Relaxed point defects in Be2Sn2AsP3 (C2)

Each is one defect in a periodic cell, named by the atoms that it adds and removes. Nearby atoms may have rearranged, and its site needn't be the most stable one. Unless it was free, the lattice is the bulk crystal's, which may come from another functional.

One P vacancy (As6Be12P17Sn12, charge +1), relaxed in r2SCAN:
47
Lattice="-3.7053 8.189 -4.8905 3.7053 8.189 4.8905 4.8292 0 -9.7912" pbc="T T T"
Be 1.631 7.884 -13.116
P 2.487 4.115 -11.238
As 4.691 6.668 -9.81
As 4.808 12.02 -9.758
Sn 2.794 8.492 -9.292
Sn 2.919 13.712 -9.174
Sn 2.975 2.804 -9.13
P 1.099 6.85 -8.306
Be 5.407 5.514 -7.879
Be -0.637 8.145 -7.873
Be 5.472 10.898 -7.873
P 3.713 4.298 -7.252
P 3.61 9.896 -7.349
P 3.592 15.304 -7.319
Be 1.8 10.946 -6.754
Be 1.834 5.424 -6.746
P 6.182 6.888 -6.361
P 0.086 9.588 -6.37
P 0.088 4.125 -6.349
Sn 4.242 8.273 -5.538
Sn 4.28 13.705 -5.485
Sn 4.452 2.588 -5.425
As 2.422 1.056 -4.865
As 2.421 6.548 -4.874
As 2.416 12.019 -4.865
Sn 0.592 2.809 -4.256
Sn 0.567 8.266 -4.293
Sn 0.584 13.746 -4.284
P 4.737 4.103 -3.411
P -1.345 6.841 -3.419
P 4.757 9.589 -3.431
Be 3.025 5.457 -2.988
Be 3.074 10.93 -2.993
P 1.215 9.859 -2.452
P 1.196 4.422 -2.414
P 1.202 15.329 -2.443
Be -0.338 11.244 -1.999
Be -0.66 5.459 -1.857
Be 5.461 8.205 -1.884
P 3.755 6.861 -1.475
Sn 1.88 2.795 -0.63
Sn 1.821 8.255 -0.601
Sn 1.858 13.714 -0.642
As -0.005 1.121 -0.023
P 2.305 4.194 1.438
P 2.352 9.595 1.464
Be 3.066 8.192 2.982

One P vacancy (As6Be12P17Sn12, charge -1), loosely relaxed in r2SCAN:
47
Lattice="-3.7053 8.189 -4.8905 3.7053 8.189 4.8905 4.8292 0 -9.7912" pbc="T T T"
Be 1.751 8.22 -12.801
P 2.446 9.589 -11.251
As 4.775 6.488 -9.756
As 4.719 1.161 -9.744
Sn 2.945 8.28 -9.183
Sn 2.961 13.665 -9.108
Sn 2.994 3.12 -8.939
P 1.035 6.833 -8.376
P 1.071 12.262 -8.264
Be 5.725 5.57 -7.961
Be -0.655 8.208 -7.935
Be 5.459 10.894 -7.931
P 3.621 9.849 -7.344
P 3.621 15.331 -7.344
Be 1.783 10.895 -6.758
Be 1.515 5.573 -6.726
P 0.072 9.556 -6.359
P 6.171 12.261 -6.425
P 6.206 6.832 -6.313
Sn 4.248 3.121 -5.752
Sn 4.281 13.664 -5.581
Sn 4.297 8.281 -5.505
As 2.524 1.162 -4.946
As 2.466 6.489 -4.932
As 2.43 11.978 -4.861
Sn 0.609 2.737 -4.259
Sn 0.572 8.206 -4.294
Sn 0.586 13.702 -4.274
P -1.362 6.849 -3.438
P 4.795 9.589 -3.438
P -1.344 12.258 -3.443
Be 3.088 5.41 -2.985
Be 3.071 10.85 -2.995
P 1.207 4.389 -2.448
P 1.206 9.802 -2.449
P 1.206 15.331 -2.449
Be -0.676 5.409 -1.912
Be 5.491 8.22 -1.887
Be -0.658 10.85 -1.903
P 3.774 6.849 -1.459
P 3.757 12.258 -1.453
Sn 1.805 2.736 -0.637
Sn 1.839 8.205 -0.603
Sn 1.826 13.702 -0.623
As -0.018 11.978 -0.036
P 2.341 9.556 1.462
Be 3.068 8.207 3.037

One As vacancy (As5Be12P18Sn12, charge +1), relaxed in r2SCAN:
47
Lattice="-3.7053 8.189 -4.8905 3.7053 8.189 4.8905 4.8292 0 -9.7912" pbc="T T T"
Be 1.853 8.021 -12.482
P 2.518 4.126 -11.254
P 2.507 9.616 -11.234
Sn 3.299 2.752 -9.27
Sn 2.996 13.703 -9.159
Sn 2.988 8.271 -9.128
P 1.048 6.886 -8.306
Be 5.481 5.481 -7.881
Be -0.675 8.214 -7.886
Be 5.437 10.933 -7.867
P 3.646 4.414 -7.38
P 3.562 9.899 -7.301
P 3.634 15.325 -7.339
Be 1.778 5.472 -6.805
Be 1.681 10.946 -6.76
P 0.085 4.15 -6.362
P 6.18 6.879 -6.327
P -0.105 9.618 -6.311
Sn 4.256 2.828 -5.521
Sn 4.266 8.29 -5.498
Sn 4.297 13.702 -5.481
As 2.416 1.107 -4.895
As 2.417 6.545 -4.896
As 2.417 12.024 -4.896
Sn 0.575 2.828 -4.27
Sn 0.567 8.289 -4.293
Sn 0.536 13.702 -4.31
P -1.348 6.88 -3.463
P 4.938 9.618 -3.48
P 4.747 4.15 -3.43
Be 3.054 5.472 -2.986
Be 3.151 10.946 -3.031
P 1.27 9.899 -2.49
P 1.198 15.325 -2.452
P 1.187 4.413 -2.411
Be -0.648 5.48 -1.91
Be 5.508 8.214 -1.905
Be -0.604 10.934 -1.923
P 3.785 6.886 -1.485
Sn 1.844 8.271 -0.663
Sn 1.836 13.702 -0.631
Sn 1.534 2.752 -0.519
As 0.001 6.57 0
As 0.001 11.99 0.001
P 2.325 9.615 1.443
P 2.315 4.127 1.464
Be 2.979 8.02 2.69

One As vacancy (As5Be12P18Sn12, charge -1), loosely relaxed in r2SCAN:
47
Lattice="-3.7053 8.189 -4.8905 3.7053 8.189 4.8905 4.8292 0 -9.7912" pbc="T T T"
Be 1.837 8.055 -12.524
P 2.536 4.103 -11.208
P 2.476 9.633 -11.228
Sn 3.221 2.501 -9.214
Sn 3 13.741 -9.168
Sn 2.99 8.286 -9.13
P 1.057 6.875 -8.334
Be 5.45 5.441 -7.899
Be -0.614 8.232 -7.892
Be 5.496 10.963 -7.873
P 3.594 4.392 -7.422
P 3.664 9.907 -7.326
P 3.617 15.373 -7.347
Be 1.79 5.462 -6.811
Be 1.809 10.946 -6.794
P 0.056 4.161 -6.356
P 0.125 9.64 -6.399
P 6.165 6.89 -6.346
Sn 4.234 2.872 -5.546
Sn 4.244 8.31 -5.46
Sn 4.33 13.695 -5.518
As 2.416 1.13 -4.896
As 2.416 6.546 -4.895
As 2.417 12.055 -4.895
Sn 0.588 8.31 -4.331
Sn 0.501 13.693 -4.273
Sn 0.597 2.872 -4.245
P 4.777 4.161 -3.435
P -1.333 6.89 -3.444
P 4.709 9.641 -3.392
Be 3.043 5.462 -2.98
Be 3.024 10.946 -2.996
P 1.168 9.908 -2.465
P 1.238 4.392 -2.37
P 1.215 15.372 -2.444
Be -0.619 5.441 -1.892
Be 5.445 8.233 -1.9
Be -0.664 10.963 -1.917
P 3.776 6.875 -1.457
Sn 1.842 8.287 -0.661
Sn 1.615 2.503 -0.577
Sn 1.833 13.74 -0.622
As 0.002 6.58 0
As 0.002 12.02 0
P 2.295 4.103 1.419
P 2.355 9.633 1.437
Be 2.995 8.055 2.732

One Be vacancy (As6Be11P18Sn12, charge -2), relaxed in r2SCAN:
47
Lattice="-3.7053 8.189 -4.8905 3.7053 8.189 4.8905 4.8292 0 -9.7912" pbc="T T T"
P 2.475 4.163 -11.265
P 2.481 9.573 -11.299
As 4.812 6.563 -9.792
As 4.843 1.017 -9.669
Sn 3.01 2.78 -9.214
Sn 2.966 8.314 -9.208
Sn 2.963 13.733 -9.126
P 1.061 6.864 -8.343
Be 5.462 5.456 -7.902
Be -0.649 8.184 -7.893
Be 5.47 10.94 -7.898
P 3.622 4.394 -7.357
P 3.621 15.387 -7.395
P 3.631 9.875 -7.332
Be 1.789 5.451 -6.813
Be 1.77 10.913 -6.782
P 0.079 4.118 -6.378
P 6.2 6.85 -6.366
P 0.074 9.577 -6.35
Sn 4.236 13.778 -5.585
Sn 4.322 2.779 -5.534
Sn 4.28 8.254 -5.525
As 2.423 1.09 -4.908
As 2.436 6.548 -4.909
As 2.42 12.021 -4.894
Sn 0.577 2.803 -4.277
Sn 0.555 8.223 -4.262
Sn 0.557 13.714 -4.26
P 4.74 4.116 -3.428
P -1.357 6.883 -3.422
P 4.758 9.593 -3.441
Be 3.053 5.452 -2.998
Be 3.052 10.909 -3.011
P 1.203 9.876 -2.455
P 1.22 4.403 -2.444
P 1.213 15.325 -2.434
Be -0.622 5.468 -1.935
Be 5.47 8.159 -1.912
Be -0.656 10.925 -1.867
P 3.754 6.861 -1.458
Sn 1.796 2.743 -0.621
Sn 1.836 8.27 -0.619
Sn 1.895 13.741 -0.577
As 0.009 12.039 0
P 2.337 4.122 1.451
P 2.35 9.595 1.474
Be 3.083 8.217 3.035

One Sn vacancy (As6Be12P18Sn11, charge -4), loosely relaxed in r2SCAN:
47
Lattice="-3.7053 8.189 -4.8905 3.7053 8.189 4.8905 4.8292 0 -9.7912" pbc="T T T"
Be 1.808 8.208 -12.761
P 2.404 9.658 -11.3
P 2.481 4.103 -11.237
As 4.812 1.108 -9.782
As 4.811 6.552 -9.752
As 4.788 12.002 -9.794
Sn 2.922 8.344 -9.305
Sn 2.838 13.629 -9.113
Sn 3.027 2.891 -9.025
P 1.047 6.89 -8.338
Be -0.692 8.212 -7.987
Be 5.396 5.435 -7.859
Be 5.455 10.913 -7.904
P 3.598 9.868 -7.372
P 3.637 15.325 -7.373
P 3.654 4.357 -7.185
Be 1.834 5.451 -6.861
Be 1.747 10.986 -6.844
P 0.091 4.127 -6.359
P 0.06 9.593 -6.381
P 6.193 6.842 -6.343
Sn 4.271 8.275 -5.535
Sn 4.275 13.74 -5.532
As 2.622 1.2 -4.972
As 2.418 6.549 -4.905
As 2.432 12.01 -4.893
Sn 0.702 2.704 -4.323
Sn 0.568 8.271 -4.283
Sn 0.564 13.719 -4.282
P 4.663 4.046 -3.52
P -1.354 6.848 -3.436
P 4.788 9.584 -3.428
Be 3.089 5.418 -2.986
Be 3.087 10.913 -2.995
P 1.195 4.403 -2.472
P 1.237 9.883 -2.455
P 1.209 15.332 -2.451
Be -0.637 5.446 -1.881
Be -0.669 10.844 -1.901
Be 5.509 8.199 -1.814
P 3.769 6.854 -1.481
Sn 1.842 2.804 -0.633
Sn 1.842 8.256 -0.615
Sn 1.841 13.683 -0.626
P 2.341 4.127 1.466
P 2.348 9.616 1.458
Be 3.054 8.193 2.996

One Sn vacancy (As6Be12P18Sn11, charge -2, atomic moments summing to 1.1 μB), relaxed in r2SCAN:
47
Lattice="-3.7053 8.189 -4.8905 3.7053 8.189 4.8905 4.8292 0 -9.7912" pbc="T T T"
Be 1.74 8.192 -12.808
P 2.481 4.119 -11.255
P 2.43 9.595 -11.315
As 4.8 1.102 -9.809
As 4.796 6.561 -9.768
As 4.796 12.027 -9.8
Sn 2.923 8.327 -9.227
Sn 2.815 13.61 -9.152
Sn 3.008 2.873 -9.087
P 1.076 6.844 -8.317
Be 5.397 5.43 -7.864
Be -0.618 8.21 -7.918
Be 5.479 10.924 -7.918
P 3.619 9.89 -7.363
P 3.613 15.292 -7.396
P 3.681 4.274 -7.197
Be 1.845 5.402 -6.808
Be 1.758 10.977 -6.821
P 0.082 4.13 -6.352
P 6.189 6.839 -6.36
P 0.082 9.596 -6.351
Sn 4.278 8.269 -5.542
Sn 4.266 13.728 -5.535
As 2.582 1.162 -4.93
As 2.437 6.544 -4.897
As 2.424 12.007 -4.887
Sn 0.672 2.78 -4.293
Sn 0.577 8.255 -4.278
Sn 0.571 13.722 -4.288
P 4.647 4.004 -3.506
P -1.355 6.864 -3.429
P 4.763 9.608 -3.449
Be 3.108 5.434 -2.986
Be 3.05 10.921 -2.98
P 1.219 15.349 -2.475
P 1.212 4.431 -2.444
P 1.187 9.873 -2.439
Be -0.651 5.461 -1.883
Be 5.536 8.239 -1.901
Be -0.695 10.917 -1.894
P 3.796 6.898 -1.466
Sn 1.843 2.799 -0.628
Sn 1.842 8.259 -0.613
Sn 1.843 13.719 -0.632
P 2.335 4.151 1.449
P 2.376 9.609 1.451
Be 3.062 8.188 2.983

One Sn vacancy (As6Be12P18Sn11, charge -3, atomic moments summing to 0.5 μB), loosely relaxed in r2SCAN:
47
Lattice="-3.7053 8.189 -4.8905 3.7053 8.189 4.8905 4.8292 0 -9.7912" pbc="T T T"
Be 1.794 8.192 -12.776
P 2.332 9.623 -11.271
P 2.487 4.112 -11.244
As 4.805 1.105 -9.785
As 4.82 6.544 -9.751
As 4.787 12.012 -9.809
Sn 2.931 8.318 -9.289
Sn 2.819 13.61 -9.147
Sn 3.023 2.897 -9.043
P 1.064 6.871 -8.331
Be 5.39 5.43 -7.857
Be -0.631 8.21 -7.936
Be 5.479 10.926 -7.916
P 3.621 9.873 -7.387
P 3.632 15.293 -7.403
P 3.652 4.324 -7.17
Be 1.846 5.444 -6.851
Be 1.76 10.978 -6.841
P 0.085 4.135 -6.374
P 6.193 6.844 -6.358
P 0.079 9.596 -6.354
Sn 4.274 8.274 -5.546
Sn 4.279 13.734 -5.536
As 2.58 1.142 -4.943
As 2.427 6.552 -4.902
As 2.429 12.007 -4.893
Sn 0.691 2.787 -4.313
Sn 0.571 8.258 -4.271
Sn 0.552 13.711 -4.281
P 4.64 4.03 -3.504
P 4.775 9.601 -3.454
P -1.355 6.848 -3.437
Be 3.113 5.447 -2.977
Be 3.057 10.908 -2.989
P 1.215 15.343 -2.473
P 1.215 4.43 -2.447
P 1.192 9.88 -2.439
Be -0.638 5.454 -1.881
Be 5.544 8.222 -1.895
Be -0.726 10.856 -1.882
P 3.801 6.895 -1.459
Sn 1.841 2.796 -0.623
Sn 1.845 8.257 -0.614
Sn 1.848 13.701 -0.633
P 2.383 9.619 1.446
P 2.327 4.124 1.47
Be 3.065 8.199 2.992

One Sn vacancy (As6Be12P18Sn11, charge -1, atomic moments summing to 1.6 μB), relaxed in r2SCAN:
47
Lattice="-3.7053 8.189 -4.8905 3.7053 8.189 4.8905 4.8292 0 -9.7912" pbc="T T T"
Be 1.742 8.187 -12.788
P 2.425 9.586 -11.288
P 2.483 4.118 -11.242
As 4.817 1.09 -9.8
As 4.799 6.54 -9.766
As 4.814 12.016 -9.794
Sn 2.936 8.304 -9.219
Sn 2.891 13.653 -9.175
Sn 2.997 2.821 -9.103
P 1.073 6.841 -8.319
Be 5.459 5.436 -7.86
Be -0.621 8.211 -7.937
Be 5.489 10.923 -7.907
P 3.632 9.874 -7.367
P 3.604 15.301 -7.375
P 3.642 4.382 -7.277
Be 1.796 5.424 -6.782
Be 1.763 10.921 -6.838
P 0.066 4.122 -6.356
P 6.196 6.857 -6.364
P 0.072 9.582 -6.357
Sn 4.269 8.267 -5.536
Sn 4.263 13.723 -5.529
As 2.626 1.196 -4.954
As 2.412 6.561 -4.897
As 2.411 12.005 -4.912
Sn 0.678 2.765 -4.305
Sn 0.56 8.263 -4.269
Sn 0.57 13.721 -4.281
P 4.685 4.092 -3.445
P -1.362 6.859 -3.423
P 4.749 9.596 -3.438
Be 3.048 5.46 -3.005
Be 3.037 10.917 -2.997
P 1.196 4.418 -2.454
P 1.222 15.35 -2.478
P 1.18 9.86 -2.425
Be -0.655 5.453 -1.881
Be 5.519 8.237 -1.885
Be -0.696 10.91 -1.881
P 3.796 6.878 -1.47
Sn 1.843 2.799 -0.634
Sn 1.845 8.242 -0.611
Sn 1.843 13.725 -0.633
P 2.383 9.596 1.444
P 2.348 4.134 1.454
Be 3.074 8.193 2.982

One interstitial P atom (As6Be12P19Sn12, charge +1), relaxed in r2SCAN:
49
Lattice="-3.7053 8.189 -4.8905 3.7053 8.189 4.8905 4.8292 0 -9.7912" pbc="T T T"
Be 2.514 8.308 -12.393
P 2.409 4.264 -11.331
P 2.815 9.756 -10.948
As 4.542 1.234 -10.056
As 4.798 6.543 -9.763
Sn 2.853 13.582 -9.305
Sn 2.795 2.974 -9.216
Sn 3.03 8.249 -8.988
P 1.019 6.893 -8.322
P 4.293 0.57 -7.869
Be 5.436 5.44 -7.91
Be -0.688 8.2 -7.884
Be 5.444 10.95 -7.871
P 3.132 15.205 -7.416
P 3.603 4.413 -7.347
P 3.629 9.905 -7.236
Be 1.77 5.475 -6.791
Be 1.746 10.938 -6.796
P 6.145 6.843 -6.414
P 0.063 4.187 -6.334
P 0.066 9.574 -6.35
Sn 4.232 2.65 -5.639
Sn 4.202 13.812 -5.558
Sn 4.292 8.274 -5.461
As 2.341 1.045 -4.885
As 2.471 6.533 -4.899
As 2.382 12.068 -4.914
Sn 0.543 2.806 -4.271
Sn 0.716 8.311 -4.284
Sn 0.509 13.736 -4.27
P 4.669 4.03 -3.498
P -1.114 6.856 -3.409
P 4.692 9.653 -3.406
Be 3.022 5.405 -2.998
Be 3.046 11.009 -3
P 1.253 9.938 -2.456
P 1.184 15.348 -2.451
P 1.195 4.354 -2.399
Be -0.602 5.44 -1.851
Be -0.474 11.064 -1.854
Be 5.206 8.215 -1.831
P 3.609 6.841 -1.449
Sn 1.873 2.766 -0.565
Sn 1.755 8.291 -0.621
Sn 1.873 13.818 -0.592
As 0.079 12.091 0.042
P 2.3 9.611 1.446
P 2.326 4.123 1.514
Be 2.997 8.105 2.857

One interstitial P atom (As6Be12P19Sn12, charge +3), loosely relaxed in r2SCAN:
49
Lattice="-3.7053 8.189 -4.8905 3.7053 8.189 4.8905 4.8292 0 -9.7912" pbc="T T T"
Be 1.753 8.265 -12.747
P 2.513 4.161 -11.257
P 2.468 9.656 -11.233
As 4.828 6.596 -9.785
As 4.827 12.056 -9.746
Sn 3.061 2.846 -9.192
Sn 2.983 8.318 -9.172
Sn 2.953 13.749 -9.147
P 1.052 6.927 -8.328
Be 5.475 5.482 -7.899
Be -0.674 8.22 -7.929
Be 5.461 10.964 -7.867
P 3.619 4.451 -7.356
P 3.628 9.908 -7.339
P 3.646 15.341 -7.33
Be 1.803 5.518 -6.888
Be 1.74 10.833 -6.871
P 6.222 6.841 -6.382
P 0.035 9.614 -6.414
P 0.026 4.243 -6.275
Sn 4.263 8.194 -5.626
Sn 4.245 2.856 -5.504
Sn 4.363 13.788 -5.507
As 2.394 12.101 -4.963
As 2.409 1.12 -4.926
As 2.404 6.507 -4.911
Sn 0.57 8.243 -4.41
Sn 0.45 13.861 -4.295
Sn 0.554 2.764 -4.211
P 4.936 9.454 -3.539
P 4.755 4.162 -3.39
P -1.322 6.997 -3.294
Be 3.286 10.556 -3.23
Be 3.032 5.461 -2.996
P 1.874 11.943 -2.579
P 1.191 4.446 -2.456
P 1.18 9.834 -2.442
P 1.207 15.395 -2.445
Be -0.617 5.502 -1.873
Be 5.527 8.17 -1.885
Be -0.714 11 -1.861
P 3.77 6.917 -1.541
Sn 1.836 2.819 -0.638
Sn 1.905 8.261 -0.527
Sn 1.742 13.93 -0.459
As 0.025 1.095 0.009
P 2.329 4.15 1.439
P 2.316 9.626 1.522
Be 3.06 8.214 3.018

One interstitial P atom (As6Be12P19Sn12, charge -1), loosely relaxed in r2SCAN:
49
Lattice="-3.7053 8.189 -4.8905 3.7053 8.189 4.8905 4.8292 0 -9.7912" pbc="T T T"
Be 1.78 8.134 -12.812
P 2.579 4.051 -11.324
P 2.504 9.583 -11.324
As 4.818 1.072 -9.77
Sn 3.151 8.313 -9.263
Sn 2.989 2.795 -9.164
Sn 2.961 13.651 -9.234
P 0.118 6.003 -8.469
P 1.053 12.231 -8.347
Be 5.479 5.447 -7.903
Be -0.738 8.075 -7.905
Be 5.537 10.846 -7.907
P 1.519 7.412 -7.707
P 3.692 9.877 -7.351
P 3.628 15.262 -7.429
P 3.653 4.411 -7.347
Be 1.72 10.748 -6.9
Be 1.926 5.521 -6.688
P 0.129 4.252 -6.55
P 6.152 6.844 -6.381
P 0.004 9.487 -6.4
Sn 4.179 13.423 -5.821
Sn 4.237 2.727 -5.54
Sn 4.254 8.234 -5.507
As 2.29 11.797 -5.021
As 2.409 1.002 -4.901
As 2.48 6.5 -4.716
Sn 0.513 2.768 -4.344
Sn 0.59 8.232 -4.271
Sn 0.61 13.671 -4.236
P -1.336 6.824 -3.43
P 4.779 9.568 -3.424
Be 3.078 10.899 -3.072
Be 3.072 5.354 -2.894
P 1.212 4.312 -2.444
P 1.244 9.853 -2.443
P 1.093 15.328 -2.382
Be -0.588 5.41 -1.945
Be 5.509 8.123 -1.917
Be -0.61 10.91 -1.916
P 3.828 6.78 -1.447
Sn 1.872 2.781 -0.57
Sn 1.909 8.195 -0.636
Sn 1.868 13.696 -0.639
As 0.05 6.476 -0.054
As 0.039 11.959 -0.002
P 2.346 4.14 1.512
P 2.353 9.495 1.474
Be 2.997 8.16 3.059

One interstitial P atom (As6Be12P19Sn12, charge -3), loosely relaxed in r2SCAN:
49
Lattice="-3.7053 8.189 -4.8905 3.7053 8.189 4.8905 4.8292 0 -9.7912" pbc="T T T"
Be 1.742 8.15 -12.798
P 2.563 9.465 -11.251
As 4.72 12.019 -9.888
As 4.439 6.133 -9.556
Sn 2.852 2.692 -9.47
Sn 2.909 13.722 -9.155
Sn 2.868 8.168 -9.098
P 0.715 7.17 -8.288
P 2.789 4.793 -8.206
P 1.058 12.235 -8.21
Be 5.411 10.798 -8.124
Be -0.855 8.453 -7.867
Be 5.782 5.553 -7.767
P 3.597 9.854 -7.389
P 3.616 15.302 -7.342
Be 1.329 5.693 -6.926
Be 1.803 10.917 -6.717
P 6.163 12.129 -6.719
P 4.214 4.7 -6.605
P 6.348 7.051 -6.342
P 0.04 9.662 -6.328
Sn 4.249 8.219 -5.592
Sn 4.474 13.724 -5.506
Sn 4.38 2.622 -5.383
As 2.492 6.363 -5.076
As 2.289 1.15 -4.968
As 2.529 12.04 -4.938
Sn 0.717 13.789 -4.352
Sn 0.465 2.892 -4.336
Sn 0.611 8.194 -4.301
P 4.711 9.534 -3.487
P -1.394 6.84 -3.411
P -1.195 12.404 -3.421
Be 3.018 10.907 -3.054
Be 3.068 5.387 -3.043
P 1.182 4.465 -2.469
P 1.225 9.84 -2.473
P 1.143 15.45 -2.462
Be 5.479 8.148 -1.959
Be -0.61 10.884 -1.965
Be -0.725 5.331 -1.939
P 3.789 6.842 -1.57
P 3.596 12.385 -1.53
Sn 1.691 8.047 -0.68
Sn 1.899 2.936 -0.591
Sn 1.717 13.781 -0.642
As 0.082 1.17 0.008
P 2.317 9.557 1.316
Be 3.107 8.377 2.965

One interstitial P atom (As6Be12P19Sn12, charge +2, atomic moments summing to 0.6 μB), loosely relaxed in r2SCAN:
49
Lattice="-3.7053 8.189 -4.8905 3.7053 8.189 4.8905 4.8292 0 -9.7912" pbc="T T T"
Be 1.726 8.281 -12.75
P 2.509 4.144 -11.265
P 2.472 9.667 -11.246
As 4.813 1.12 -9.784
As 4.818 6.556 -9.766
As 4.83 12.027 -9.784
Sn 2.988 2.85 -9.17
Sn 2.996 8.322 -9.189
Sn 2.974 13.723 -9.153
P 1.066 6.948 -8.332
P 1.059 12.33 -8.265
Be 5.49 5.461 -7.896
Be -0.675 8.236 -7.922
Be 5.46 10.958 -7.894
P 3.638 4.446 -7.347
P 3.642 9.888 -7.337
P 3.622 15.358 -7.344
Be 1.898 5.602 -6.852
Be 1.755 10.809 -6.85
P 6.234 6.836 -6.384
P 0.042 9.58 -6.371
P 0.157 4.523 -6.146
Sn 4.313 8.215 -5.593
Sn 4.256 2.847 -5.498
Sn 4.385 13.814 -5.531
As 2.438 12.15 -4.973
As 2.398 1.126 -4.932
As 2.461 6.54 -4.884
Sn 0.502 8.138 -4.365
Sn 0.486 13.83 -4.259
Sn 0.557 2.807 -4.244
P 4.838 9.497 -3.497
P -1.416 6.942 -3.278
Be 2.946 10.302 -3.333
Be 3.054 5.454 -2.977
P 2.255 12.115 -2.573
P 1.071 9.706 -2.497
P 1.203 4.437 -2.446
P 1.188 15.438 -2.443
Be -0.628 5.476 -1.866
Be 5.486 8.173 -1.893
Be -0.651 10.962 -1.908
P 3.766 6.895 -1.505
Sn 1.84 2.818 -0.627
Sn 1.848 8.231 -0.601
Sn 1.698 13.941 -0.471
P 2.346 4.143 1.449
P 2.309 9.629 1.446
Be 3.047 8.251 2.989

One interstitial P atom (As6Be12P19Sn12, charge -2, atomic moments summing to 0.4 μB), loosely relaxed in r2SCAN:
49
Lattice="-3.7053 8.189 -4.8905 3.7053 8.189 4.8905 4.8292 0 -9.7912" pbc="T T T"
Be 1.746 8.161 -12.804
P 2.557 9.483 -11.264
As 4.718 12.025 -9.875
As 4.52 6.176 -9.57
Sn 2.82 2.664 -9.431
Sn 2.906 13.736 -9.175
Sn 2.915 8.18 -9.133
P 0.781 7.093 -8.373
P 2.891 4.74 -8.181
P 1.066 12.251 -8.206
Be 5.398 10.861 -8.074
Be -0.81 8.393 -7.909
Be 5.81 5.553 -7.762
P 3.593 9.853 -7.387
P 3.602 15.333 -7.37
Be 1.367 5.615 -6.962
Be 1.798 10.909 -6.721
P 4.254 4.726 -6.568
P 6.124 12.209 -6.622
P 6.359 7.058 -6.348
P 0.047 9.636 -6.349
Sn 4.237 8.197 -5.607
Sn 4.343 13.738 -5.56
Sn 4.378 2.634 -5.37
As 2.47 6.358 -5.086
As 2.296 1.155 -4.97
As 2.491 12.033 -4.91
Sn 0.473 2.887 -4.334
Sn 0.603 8.196 -4.3
Sn 0.667 13.779 -4.341
P 4.67 9.51 -3.492
P -1.398 6.847 -3.416
P -1.213 12.37 -3.438
Be 3.061 5.399 -3.049
Be 3.005 10.899 -3.036
P 1.177 4.462 -2.478
P 1.206 9.845 -2.474
P 1.164 15.423 -2.472
Be 5.455 8.161 -1.952
Be -0.616 10.887 -1.955
Be -0.717 5.367 -1.921
P 3.772 6.851 -1.554
P 3.602 12.365 -1.528
Sn 1.697 8.1 -0.654
Sn 1.888 2.906 -0.622
Sn 1.724 13.769 -0.638
As 0.067 1.166 0.01
P 2.313 9.603 1.359
Be 3.129 8.377 2.964

One interstitial As atom (As7Be12P18Sn12, charge +1), loosely relaxed in r2SCAN:
49
Lattice="-3.7053 8.189 -4.8905 3.7053 8.189 4.8905 4.8292 0 -9.7912" pbc="T T T"
As 0.624 8.769 -12.734
Be 2.615 8.292 -12.343
P 2.824 9.771 -10.915
As 4.548 1.275 -10.128
As 4.79 6.533 -9.758
Sn 2.85 13.57 -9.306
Sn 2.797 2.979 -9.227
Sn 3.029 8.242 -8.975
P 1.009 6.893 -8.325
Be 5.433 5.439 -7.904
Be -0.695 8.201 -7.889
Be 5.439 10.949 -7.876
P 3.079 15.143 -7.386
P 3.595 4.418 -7.349
P 3.629 9.907 -7.232
Be 1.765 5.482 -6.795
Be 1.743 10.93 -6.794
P 6.154 6.842 -6.412
P 0.065 9.571 -6.355
P 6.105 12.46 -6.448
P 0.059 4.194 -6.334
Sn 4.221 2.666 -5.624
Sn 4.187 13.795 -5.551
Sn 4.308 8.28 -5.46
As 2.327 1.048 -4.883
As 2.488 6.538 -4.91
As 2.371 12.054 -4.904
Sn 0.53 2.811 -4.271
Sn 0.736 8.315 -4.294
Sn 0.506 13.736 -4.269
P 4.662 4.027 -3.491
P -1.071 6.842 -3.412
P 4.694 9.66 -3.403
Be 3.019 5.413 -3.006
Be 3.043 11.009 -2.993
P 1.25 9.938 -2.461
P 1.183 15.35 -2.454
P 1.203 4.361 -2.407
Be -0.47 11.069 -1.861
Be -0.596 5.428 -1.848
Be 5.188 8.215 -1.826
P 3.592 6.843 -1.447
Sn 1.875 2.775 -0.579
Sn 1.734 8.288 -0.628
Sn 1.869 13.825 -0.588
As 0.081 12.092 0.038
P 2.288 9.608 1.43
P 2.321 4.122 1.508
Be 2.994 8.107 2.835

One interstitial As atom (As7Be12P18Sn12, charge +3), loosely relaxed in r2SCAN:
49
Lattice="-3.7053 8.189 -4.8905 3.7053 8.189 4.8905 4.8292 0 -9.7912" pbc="T T T"
Be 1.75 8.136 -12.806
P 2.473 9.606 -11.376
P 2.53 4.083 -11.302
As 4.779 11.922 -9.784
Sn 2.971 2.688 -9.276
Sn 3.085 8.384 -9.308
Sn 2.977 13.664 -9.166
P 1.053 6.895 -8.437
P 1.069 12.274 -8.292
Be 5.713 5.411 -7.962
Be 5.489 10.869 -7.909
Be -0.716 8.199 -7.793
P 3.996 4.124 -7.468
P 3.636 15.278 -7.35
As 3.213 6.245 -7.307
P 3.631 9.861 -7.337
Be 1.794 10.884 -6.782
Be 1.059 5.725 -6.51
P 0.078 9.585 -6.357
P 6.214 6.829 -6.345
Sn 4.288 13.607 -5.594
Sn 4.327 8.313 -5.466
Sn 4.283 2.692 -5.408
As 2.418 0.993 -4.886
As 2.463 11.942 -4.902
As 2.391 6.531 -4.817
Sn 0.462 8.292 -4.256
Sn 0.665 13.693 -4.316
Sn 0.576 2.734 -4.215
P -1.209 12.285 -3.47
P -1.377 6.806 -3.417
P 4.779 9.589 -3.348
Be 3.037 10.869 -3.016
Be 3.075 5.338 -2.947
P 1.214 4.375 -2.444
P 1.222 9.819 -2.434
P 1.217 15.274 -2.437
Be -0.624 5.412 -1.924
Be 5.508 8.122 -1.905
Be -0.608 10.892 -1.92
P 3.802 6.808 -1.508
P 3.653 12.215 -1.416
Sn 1.849 2.781 -0.622
Sn 1.911 8.213 -0.63
Sn 1.739 13.663 -0.58
As 0.031 1.021 -0.024
As 0.023 6.501 -0.041
P 2.347 9.531 1.464
Be 3.089 8.151 2.972
